Relaxed structures: amorphous Fe55B35Cr10

A learned potential made each cell by melting and quenching, and DFT then relaxed it at 0 K.

A cell of the glass, with its volume free (B34Cr10Fe54), relaxed in r2SCAN:
98
Lattice="9.7962 0 0 0 9.7962 0 0 0 9.7962" pbc="T T T"
Cr 0.075 4.424 0.067
B 3.313 1.699 0.226
Fe 2.491 3.78 0.393
Fe 2.089 6.387 0.403
Fe 7.143 1.494 0.53
B 9.111 1.931 0.702
Cr 5.009 3.091 0.72
Fe 2.698 0.022 1.136
Fe 5.701 5.676 1.124
B 7.402 7.018 1.075
Fe 7.635 3.754 1.168
Fe 9.532 7.023 1.247
Fe 0.222 9.645 1.292
Fe 5.261 9.702 1.253
B 3.65 5.29 1.403
B 1.643 8.043 1.543
Fe 7.616 9.02 1.624
B 2.434 2.128 1.702
Fe 3.761 7.496 1.686
B 5.93 7.581 1.938
B 9.089 5.032 1.994
Fe 0.462 3.064 2.104
Fe 1.478 5.246 2.317
Fe 8.86 1.196 2.739
B 3.815 9.237 2.716
Fe 6.488 1.641 2.849
Fe 3.263 3.783 2.84
Fe 4.102 1.404 2.905
Fe 5.825 4.058 3.068
Fe 7.322 6.476 3.101
B 9.433 6.118 3.256
Fe 1.674 9.377 3.312
Fe 4.6 6.261 3.467
Fe 9.001 8.421 3.562
Fe 5.818 8.882 3.572
Fe 8.134 4.091 3.744
Cr 1.775 1.941 3.754
Fe 1.45 7.043 3.755
B 9.649 2.565 4.147
B 7.952 2.058 4.314
B 2.558 5.313 4.384
B 5.293 0.944 4.472
Fe 0.61 4.483 4.614
Fe 3.604 9.197 4.683
B 2.513 3.59 4.805
B 7.345 7.855 4.9
Fe 9.751 0.661 5.018
Fe 4.395 4.434 4.986
Fe 7.343 0.277 5.168
Fe 9.03 6.535 5.227
Fe 6.545 5.589 5.342
Cr 6.204 2.656 5.412
B 1.996 0.541 5.475
Cr 3.674 2.016 5.467
Fe 3.237 6.886 5.502
Fe 1.108 8.394 5.656
B 8.755 8.653 5.7
B 8.365 4.685 5.811
B 1.261 6.19 5.772
Fe 5.455 7.649 5.781
Fe 8.674 2.684 6.075
Fe 1.204 2.57 6.176
Fe 5.307 0.165 6.317
Cr 2.57 4.597 6.649
B 4.532 5.654 6.599
B 8.754 0.28 6.852
B 7.928 6.118 6.971
Fe 3.147 9.146 7.057
B 4.867 1.882 7.158
Cr 0.077 5.1 7.275
Fe 0.995 0.517 7.426
Fe 5.165 3.84 7.439
Cr 7.28 8.512 7.442
B 4.049 7.128 7.451
Cr 9.463 7.753 7.541
Cr 6.99 1.472 7.623
Fe 7.509 4.169 7.627
Fe 2.024 6.848 7.636
B 5.158 8.439 7.774
Fe 5.998 6.264 7.858
Fe 3.185 2.49 8.143
B 1.271 3.44 8.18
Fe 9.084 2.55 8.439
B 1.767 5.065 8.633
Fe 4.842 0.588 8.805
B 2.667 0.414 8.865
Fe 8.86 0.185 9.002
Fe 3.972 5.352 8.957
B 0.429 6.364 9
B 6.722 3.022 9.108
Fe 8.019 6.138 9.107
B 6.222 4.644 9.237
Fe 1.236 8.583 9.184
Fe 3.586 8.195 9.252
B 6.851 9.57 9.375
B 8.044 8.137 9.536
Fe 1.189 1.737 9.663
Fe 5.896 7.817 9.656

A cell of the glass, with its volume free (B36Cr10Fe56), relaxed in r2SCAN:
102
Lattice="9.9009 0 0 0 9.9009 0 0 0 9.9009" pbc="T T T"
Fe 1.971 5.486 0.041
Fe 6.952 1.766 0.203
B 8.337 7.946 0.577
Fe 9.17 1.079 0.653
B 4.972 2.397 0.692
Fe 5.489 6.007 0.737
B 7.37 9.608 0.695
Fe 1.056 2.932 0.762
B 1.285 0.616 0.927
B 9.884 4.927 0.935
Fe 3.097 1.516 1.002
B 4.707 8 1.006
Fe 2.744 8.894 1.118
Fe 5.233 0.28 1.409
Cr 7.875 5.834 1.402
Fe 3.857 4.112 1.591
Fe 0.436 7.099 1.631
Fe 3.198 6.605 1.9
Fe 6.567 8.081 1.936
Fe 6.299 3.579 1.966
B 0.87 9.219 2.085
Fe 8.724 3.221 2.177
Fe 8.759 9.079 2.203
B 4.648 2.217 2.33
Fe 1.536 4.621 2.259
Fe 7.288 1.028 2.617
B 9.491 5.255 2.729
Fe 0.345 1.388 2.83
B 1.898 8.044 2.963
Fe 5.663 5.628 3.069
Fe 4.243 8.695 3.124
Fe 2.62 2.52 3.174
B 4.218 0.922 3.318
Cr 8.285 6.955 3.467
Fe 2.2 0.131 3.555
B 6.836 2.768 3.751
B 5.913 7.561 3.753
Fe 1.042 6.317 3.902
B 8.759 0.337 3.977
Fe 7.754 4.599 3.959
Fe 3.162 5.048 4.1
Cr 4.782 3.031 4.281
Cr 0.556 3.799 4.252
Cr 0.111 8.571 4.349
Fe 7.217 8.963 4.344
B 4.512 6.727 4.415
Fe 8.514 2.217 4.543
B 0.283 0.828 4.862
Fe 2.64 7.799 4.915
B 1.794 1.68 4.984
Cr 6.172 1.054 5.147
B 5.05 5.124 5.105
B 2.518 3.272 5.156
Cr 3.761 0.551 5.426
Fe 6.568 6.528 5.441
Fe 9.096 5.873 5.537
Fe 5.088 8.456 5.474
B 8.303 7.861 5.637
B 8.838 3.851 5.708
Fe 6.547 3.699 5.916
B 0.919 7.024 5.862
Fe 8.575 0.264 6.191
Cr 1.592 4.936 6.274
Fe 1.476 9.705 6.331
Fe 0.36 2.315 6.449
Fe 3.951 4.089 6.427
Cr 3.941 6.502 6.425
B 4.796 2.115 6.485
B 8.131 2.422 6.52
B 6.91 8.64 6.496
B 3.333 8.596 6.755
Fe 2.714 2.18 6.975
Fe 9.642 8.157 7.149
B 0.049 6.021 7.347
B 5.722 7.418 7.273
Fe 7.764 6.748 7.477
Fe 8.263 4.402 7.6
Fe 6.608 1.68 7.68
B 5.201 3.238 7.712
Fe 1.838 7.112 7.726
Fe 5.155 9.279 7.668
B 0.055 0.178 7.922
Fe 5.568 5.43 7.854
B 3.096 5.35 8.01
Fe 8.925 1.963 8.387
Fe 0.75 4.087 8.467
Fe 2.611 9.424 8.539
Fe 7.943 9.408 8.471
Fe 4.491 1.425 8.823
Fe 1.406 1.459 8.831
Cr 3.918 7.255 9.005
Fe 3.219 3.41 9.074
B 7.213 5.527 9.239
B 6.102 0.072 9.343
Fe 9.358 6.426 9.289
Fe 6.538 7.678 9.395
Fe 5.866 3.842 9.497
B 4.044 5.212 9.555
B 4.441 9.258 9.642
B 1.848 7.547 9.739
Fe 0.338 8.908 9.737
Fe 8.394 3.788 9.854

A cell of the glass, with its volume free (B34Cr10Fe54), relaxed in r2SCAN:
98
Lattice="9.8101 0 0 0 9.8101 0 0 0 9.8101" pbc="T T T"
Fe 1.672 7.61 0.034
Fe 6.427 4.138 0.21
Fe 8.782 3.22 0.555
B 7.28 1.876 0.679
B 1.11 3.418 0.791
B 4.529 3.342 0.918
Fe 6.232 0.098 1.132
Cr 4.598 5.642 1.172
Cr 4.081 8.381 1.177
Fe 1.676 9.77 1.216
Fe 0.501 5.376 1.304
Fe 6.545 7.104 1.441
Fe 8.997 0.611 1.503
Fe 3.939 1.253 1.528
B 1.781 1.974 1.466
B 5.813 2.166 1.584
Fe 9.591 7.882 1.735
B 7.671 8.704 1.981
Cr 2.731 3.759 2.191
Cr 2.492 6.45 2.153
Fe 7.739 4.962 2.479
Fe 7.63 2.413 2.68
Fe 0.042 3.611 2.804
Fe 5.368 3.727 2.785
B 5.919 5.799 2.919
B 9.34 6.091 3.018
B 6.202 8.957 2.998
B 4.395 9.497 3.009
Fe 2.48 8.604 3.136
B 0.645 9.685 3.109
Cr 2.434 1.252 3.405
Fe 5.482 1.268 3.577
Fe 7.53 7.289 3.584
Fe 4.822 7.451 3.582
Fe 8.212 9.752 3.639
B 3.588 3.025 3.944
Fe 1.285 5.268 3.914
Fe 9.778 1.657 4.134
B 1.688 3.134 4.112
Cr 4.036 5.268 4.064
Cr 0.3 7.716 4.202
B 8.228 3.934 4.294
Cr 6.405 5.244 4.899
B 3.781 1.713 5.025
Fe 7.263 2.273 5.115
Fe 6.374 9.265 5.13
Fe 3.826 9.447 5.137
Fe 8.829 5.946 5.232
Fe 2.625 6.984 5.169
B 8.323 8.298 5.273
Fe 1.466 9.281 5.349
Fe 5.03 3.258 5.364
Fe 0.074 3.537 5.595
B 7.002 7.167 5.626
B 5.328 1.182 5.703
Fe 2.711 4.173 5.692
Fe 1.812 1.729 5.846
B 1.063 5.508 5.881
Fe 8.9 0.644 6.089
B 7.898 4.197 6.118
Fe 5.02 7.224 6.236
B 4.651 5.112 6.308
B 9.586 8.363 6.402
B 2.82 0.2 6.976
Fe 6.696 1.336 7.204
Fe 3.939 2.064 7.247
Cr 7.508 8.478 7.237
Fe 4.941 9.559 7.295
B 0.335 1.747 7.36
Fe 6.121 3.722 7.414
Fe 9.546 5.339 7.399
Fe 7.129 5.932 7.444
Fe 3.039 8.035 7.434
Fe 2.217 5.894 7.526
B 3.687 4.158 7.57
Fe 1.55 3.489 7.687
Fe 0.896 9.519 7.729
Fe 8.726 3.163 7.768
B 2.042 1.462 7.933
Fe 4.736 5.764 8.288
Fe 9.551 7.574 8.385
B 6.442 9.664 8.745
Fe 8.336 0.813 8.843
B 7.247 2.626 8.907
B 4.55 3.817 9.049
Fe 5.371 7.924 9.004
Fe 3.259 0.067 9.111
B 0.735 5.933 9.081
B 0.283 4.232 9.199
Fe 5.427 1.718 9.297
B 3.477 6.882 9.365
Cr 0.684 1.614 9.469
Fe 2.929 2.552 9.529
B 6.377 6.172 9.452
Fe 2.541 4.921 9.68
Fe 8.413 5.768 9.687
Fe 7.853 8.394 9.738
B 0.09 9.246 9.695

A cell of the glass, with its volume free (B36Cr10Fe56), relaxed in r2SCAN:
102
Lattice="9.9062 0 0 0 9.9062 0 0 0 9.9062" pbc="T T T"
B 8.167 2.065 0.001
B 4.469 3.752 0.213
Fe 9.81 7.672 0.432
B 5.582 5.545 0.514
B 1.848 6.77 0.536
Fe 6.496 3.458 0.592
Fe 8.391 9.706 0.785
Fe 0.25 1.941 0.873
B 0.711 9.715 0.865
Fe 4.425 1.72 1.015
Fe 2.487 3.258 1.003
Cr 0.718 4.978 0.969
Fe 7.126 7.427 1.068
Fe 3.904 7.208 1.216
B 2.046 8.567 1.237
B 3.601 9.578 1.505
B 2.694 5.474 1.583
Fe 8.707 3.626 1.81
Fe 5.618 9.458 1.869
Fe 7.369 1.574 1.959
Fe 4.602 4.5 2.14
Fe 6.961 5.24 2.229
Fe 2.029 0.849 2.311
B 0.886 3.024 2.529
Fe 1.457 6.704 2.6
Fe 8.832 6.655 2.563
Fe 0.379 8.78 2.683
B 3.2 2.527 2.805
Fe 5.629 7.138 2.934
B 0.183 4.864 2.979
B 3.512 6.203 3.04
Fe 7.661 9.034 3.057
Fe 9.68 1.167 3.155
Fe 3.133 8.388 3.203
Fe 2.248 4.392 3.322
B 6.176 0.925 3.438
Fe 4.058 0.715 3.506
B 8.464 4.865 3.75
Fe 6.957 3.272 3.766
B 5.815 5.163 3.886
B 4.111 5.013 4.234
Fe 4.576 3 4.266
Fe 9.782 3.304 4.432
B 1.271 7.839 4.394
Cr 7.938 0.958 4.747
Cr 2.097 2.323 4.714
Fe 5.802 9.074 4.681
Fe 1.474 9.838 4.694
Fe 0.086 5.97 4.814
Fe 9.167 8.364 4.751
Cr 2.563 6.34 4.886
Cr 7.325 6.582 4.853
B 5.858 1.485 5.038
Fe 4.809 6.733 5.141
B 1.485 4.454 5.233
B 0.226 1.375 5.299
Fe 3.223 8.547 5.52
Fe 8.251 4.372 5.82
Fe 5.874 4.556 5.831
Fe 4.054 0.699 5.872
B 7.064 2.603 5.919
Cr 3.416 4.404 6.159
B 7.48 8.585 6.183
Fe 1.151 7.838 6.534
B 3.107 2.369 6.571
B 1.622 5.674 6.562
Cr 9.227 9.731 6.669
Cr 9.03 2.214 6.846
Fe 5.159 2.627 6.839
Fe 6.664 0.641 6.871
Fe 1.168 3.446 7.028
B 5.504 6.262 7.003
Fe 8.89 6.812 6.983
Fe 1.78 0.811 7.116
Fe 5.313 8.528 7.072
B 6.938 7.247 7.229
B 7.169 5.469 7.274
Fe 3.414 6.814 7.474
B 3.281 9.055 7.518
B 8.808 4.781 7.723
B 2.437 4.911 7.87
Cr 7.271 3.167 8.053
Fe 4.333 0.917 8.181
B 9.852 8.192 8.237
B 8.061 0.998 8.355
Fe 5.304 4.706 8.39
Fe 3.235 3.049 8.52
Fe 0.754 6.03 8.529
Fe 7.796 8.658 8.459
Fe 0.025 0.437 8.904
B 1.259 2.254 8.86
B 5.261 2.659 8.982
Fe 5.686 7.047 8.998
Fe 1.879 8.394 8.953
Fe 9.479 3.487 9.095
B 1.533 4.046 9.125
Fe 6.371 0.959 9.486
Fe 4.268 8.937 9.509
Fe 3.315 5.469 9.565
Cr 7.94 5.522 9.634
Fe 2.407 0.75 9.797
B 6.328 8.902 9.895
